Relaxed structures from a DFT study of these cases:
- bis(ethylcyclopentadienyl)ruthenium adsorbed on a full inhibitor layer of butylphosphonic acid (bound by BuPO3H2 → PC4H10O3* + ½ H2; 5.4 per nm²) on bare Cu(111)
- the reaction Ru(EtCp)2 → C14H17Ru* + H* (by C-H scission; Ru(EtCp)2 = bis(ethylcyclopentadienyl)ruthenium) at a full inhibitor layer of butylphosphonic acid (bound by BuPO3H2 → PC4H10O3* + ½ H2; 5.4 per nm²) on bare Cu(111)
- the reaction Ru(EtCp)2 → Ru(EtCp)* + EtCp* (Ru(EtCp)2 = bis(ethylcyclopentadienyl)ruthenium) at a full inhibitor layer of butylphosphonic acid (bound by BuPO3H2 → PC4H10O3* + ½ H2; 5.4 per nm²) on bare Cu(111)
- the reaction [C4H9O3P]H* + Ru(EtCp)2 → [C4H9O3P]Ru(EtCp)* + EtCpH (Ru(EtCp)2 = bis(ethylcyclopentadienyl)ruthenium) at a full inhibitor layer of butylphosphonic acid (bound by BuPO3H2 → PC4H10O3* + ½ H2; 5.4 per nm²) on bare Cu(111)
- bis(ethylcyclopentadienyl)ruthenium adsorbed on a full inhibitor layer of butylphosphonic acid (bound by BuPO3H2 → PC4H10O3* + ½ H2; 5.4 per nm²), less one molecule per cell, on bare Cu(111)
- the reaction Ru(EtCp)2 → C14H17Ru* + H* (by C-H scission; Ru(EtCp)2 = bis(ethylcyclopentadienyl)ruthenium) at a full inhibitor layer of butylphosphonic acid (bound by BuPO3H2 → PC4H10O3* + ½ H2; 5.4 per nm²), less one molecule per cell, on bare Cu(111)
- the reaction Ru(EtCp)2 → Ru(EtCp)* + EtCp* (Ru(EtCp)2 = bis(ethylcyclopentadienyl)ruthenium) at a full inhibitor layer of butylphosphonic acid (bound by BuPO3H2 → PC4H10O3* + ½ H2; 5.4 per nm²), less one molecule per cell, on bare Cu(111)
- the reaction [C4H9O3P]H* + Ru(EtCp)2 → [C4H9O3P]Ru(EtCp)* + EtCpH (Ru(EtCp)2 = bis(ethylcyclopentadienyl)ruthenium) at a full inhibitor layer of butylphosphonic acid (bound by BuPO3H2 → PC4H10O3* + ½ H2; 5.4 per nm²), less one molecule per cell, on bare Cu(111)

They can include metastable forms and reference structures, such as a clean host or a free molecule. Learned potentials proposed many of the starting structures, and made any amorphous part.

A slab (C35Cu108H78O21P7Ru), relaxed in r2SCAN+rVV10 with the first 54 atoms held:
250
Lattice="13.0813 0 0 -6.5407 11.3288 0 0 0 32.5" pbc="T T F"
Cu 2.907 0 6
Cu 7.267 0 6
Cu 11.628 0 6
Cu 0.727 1.259 6
Cu 5.087 1.259 6
Cu 9.448 1.259 6
Cu -1.454 2.518 6
Cu 2.907 2.518 6
Cu 7.267 2.518 6
Cu 0.727 3.776 6
Cu 5.087 3.776 6
Cu 9.448 3.776 6
Cu -1.454 5.035 6
Cu 2.907 5.035 6
Cu 7.267 5.035 6
Cu -3.634 6.294 6
Cu 0.727 6.294 6
Cu 5.087 6.294 6
Cu -1.454 7.553 6
Cu 2.907 7.553 6
Cu 7.267 7.553 6
Cu -3.634 8.811 6
Cu 0.727 8.811 6
Cu 5.087 8.811 6
Cu -5.814 10.07 6
Cu -1.453 10.07 6
Cu 2.907 10.07 6
Cu 1.454 0 8.056
Cu 5.814 0 8.056
Cu 10.174 0 8.056
Cu -0.727 1.259 8.056
Cu 3.634 1.259 8.056
Cu 7.994 1.259 8.056
Cu 1.454 2.518 8.056
Cu 5.814 2.518 8.056
Cu 10.174 2.518 8.056
Cu -0.727 3.776 8.056
Cu 3.634 3.776 8.056
Cu 7.994 3.776 8.056
Cu -2.907 5.035 8.056
Cu 1.454 5.035 8.056
Cu 5.814 5.035 8.056
Cu -0.727 6.294 8.056
Cu 3.634 6.294 8.056
Cu 7.994 6.294 8.056
Cu -2.907 7.553 8.056
Cu 1.454 7.553 8.056
Cu 5.814 7.553 8.056
Cu -5.087 8.811 8.056
Cu -0.727 8.811 8.056
Cu 3.634 8.811 8.056
Cu -2.907 10.07 8.056
Cu 1.454 10.07 8.056
Cu 5.814 10.07 8.056
Cu 6.542 1.237 10.107
Cu 10.905 1.221 10.083
Cu 2.164 1.259 10.113
Cu 0.004 2.502 10.062
Cu 4.351 2.511 10.083
Cu 8.71 2.499 10.134
Cu 2.207 3.764 10.13
Cu 6.534 3.763 10.097
Cu 10.878 3.759 10.078
Cu 0.011 5.049 10.079
Cu 8.717 4.996 10.094
Cu -2.205 6.294 10.101
Cu 2.173 6.266 10.131
Cu 6.517 6.266 10.103
Cu -0.03 7.536 10.109
Cu 4.368 7.538 10.133
Cu 8.699 7.519 10.078
Cu -2.175 8.802 10.097
Cu 2.183 8.801 10.092
Cu 6.512 8.809 10.144
Cu -4.387 10.049 10.082
Cu -0.021 10.078 10.123
Cu 4.367 10.059 10.144
Cu -2.191 11.308 10.079
Cu 2.155 11.305 10.093
Cu 6.535 11.305 10.133
Cu 4.337 5.029 10.165
Cu 5.061 1.215 12.05
Cu -1.433 2.53 12.045
Cu 0.711 3.78 12.044
Cu -1.445 5.009 12.046
Cu -3.665 8.767 12.047
Cu 9.468 1.245 12.073
Cu 0.726 1.29 12.138
Cu 7.267 2.475 12.147
Cu 5.085 3.758 12.109
Cu 7.262 4.98 12.095
Cu 9.447 6.247 12.104
Cu 2.884 7.545 12.1
Cu 7.259 7.543 12.089
Cu 0.703 8.812 12.067
Cu 2.87 10.009 12.115
Cu -3.656 11.291 12.057
Cu 11.671 0 12.187
Cu 2.903 2.486 12.182
Cu 9.505 3.687 12.205
Cu 0.69 6.335 12.174
Cu 5.075 6.258 12.186
Cu -1.504 7.516 12.182
Cu 5.066 8.805 12.237
Cu -5.778 10.032 12.207
Cu -1.487 10.055 12.157
Cu 0.688 11.308 12.209
Cu 2.856 5.013 12.271
O 8.293 5.621 13.714
O 3.359 11.307 13.675
O -0.251 0.995 13.941
O 5.845 2.885 13.851
H -0.278 4.275 14.01
O 3.535 1.95 14.106
O 5.307 6.179 14.134
O -1.974 10.175 14.083
O 7.439 0.231 14.196
O 0.978 6.922 14.177
O -2.207 7.637 14.171
O 4.808 8.693 14.243
O 2.48 4.917 14.323
O -5.498 10.185 14.278
O 9.591 3.57 14.385
H 7.28 8.771 14.731
P 8.827 0.116 14.787
P 0.55 0.149 14.934
H 2.463 1.327 14.889
P 4.738 2.553 14.858
P 8.906 4.842 14.883
P 5.516 7.494 14.86
O 7.072 7.801 14.926
H 0.183 8.025 14.939
P -1.806 8.924 14.92
C -0.17 4.685 15.031
P 1.338 5.675 15.013
H -2.808 6.535 15.029
H 9.348 2.216 15.146
H -0.991 5.397 15.14
H 3.607 4.369 15.153
H 2.072 9.191 15.299
O -0.336 8.741 15.437
O 1.754 0.949 15.526
O -3.175 5.795 15.628
H 5.357 0.437 15.667
O 9.197 1.366 15.676
H 7.113 3.598 15.691
O 4.295 3.812 15.666
H -1.278 3.04 15.77
H 0.458 2.819 15.916
C 2.441 10.04 15.879
C -0.344 3.552 16.023
H 3.512 9.869 16.003
C 5.32 1.428 16.128
C 7.671 4.437 16.105
H 6.973 5.274 16.147
H -3.823 8.781 16.118
H 6.361 1.694 16.346
H 5.629 10.191 16.293
O 1.71 6.072 16.448
C -2.812 9.097 16.401
C 6.119 11.159 16.427
H 11.86 0.579 16.455
C 5.016 7.251 16.594
H -2.876 10.167 16.623
H 4.649 6.223 16.671
H 4.15 7.894 16.785
H 3.461 1.099 17.192
C 1.738 10.159 17.237
H 0.829 10.762 17.15
C 4.473 1.462 17.403
H 8.866 3.203 17.397
H 6.977 6.849 17.417
H -2.238 7.251 17.366
C -0.418 4.029 17.468
C 8.245 4.101 17.479
H -0.825 5.069 17.491
H 6.513 8.517 17.525
H 1.402 9.16 17.537
C 6.122 7.501 17.624
C -2.319 8.314 17.615
H -5.302 10.488 17.65
H 4.356 2.5 17.731
C -6.13 11.203 17.715
H 0.887 0.858 17.792
H 8.898 4.912 17.821
H 10.845 2.966 17.913
H 0.636 3.957 17.883
H -1.31 8.647 17.88
H 9.547 0.4 17.967
H 6.493 3.062 18.156
H 3.573 10.115 18.325
C 2.671 10.738 18.294
H -1.407 10.921 18.259
C -1.269 3.159 18.379
Ru 1.029 5.741 18.353
C 5.089 0.651 18.535
C 7.161 3.847 18.519
H -4.266 8.167 18.48
H -0.785 2.198 18.551
H 6.542 4.743 18.62
H 6.128 0.967 18.671
C -3.267 8.482 18.795
H 11.807 0.251 19.005
C 5.639 7.258 19.046
H 2.795 7.878 18.999
H -3.345 9.547 19.043
H 5.762 9.911 18.964
C 6.149 10.933 18.982
H 5.166 6.275 19.079
H -1.441 3.632 19.347
H 4.853 7.977 19.297
H 3.536 5.304 19.528
C 2.19 7.11 19.453
H 7.726 0.127 19.709
H 3.276 0.559 19.723
C 2.578 5.758 19.732
H 0.205 8.114 19.68
C 2.077 10.828 19.692
C 4.331 0.823 19.844
H 8.347 2.546 19.78
H -2.747 6.632 19.791
C 0.812 7.233 19.822
C 7.741 3.451 19.869
H 7.526 6.599 19.877
H 2.009 3.037 20.009
C -2.844 7.697 20.027
C 6.734 7.318 20.098
H 7.191 8.308 20.139
H 1.793 9.844 20.072
H 4.371 1.864 20.178
H -5.218 10.513 20.247
C -6.107 11.148 20.243
H 0.776 0.856 20.312
H 8.386 4.24 20.266
C 1.451 5.059 20.306
C 0.367 5.985 20.372
H -1.88 8.044 20.405
H 2.794 11.255 20.399
H 4.743 0.2 20.641
H 6.96 3.258 20.607
H -0.628 5.77 20.732
H 0.446 3.251 20.784
C 1.468 3.635 20.752
H -3.568 7.794 20.837
H 6.342 7.091 21.092
H 6.401 10.924 21.145
C 2.133 3.465 22.12
H 3.161 3.832 22.1
H 2.155 2.413 22.408
H 1.594 4.021 22.889
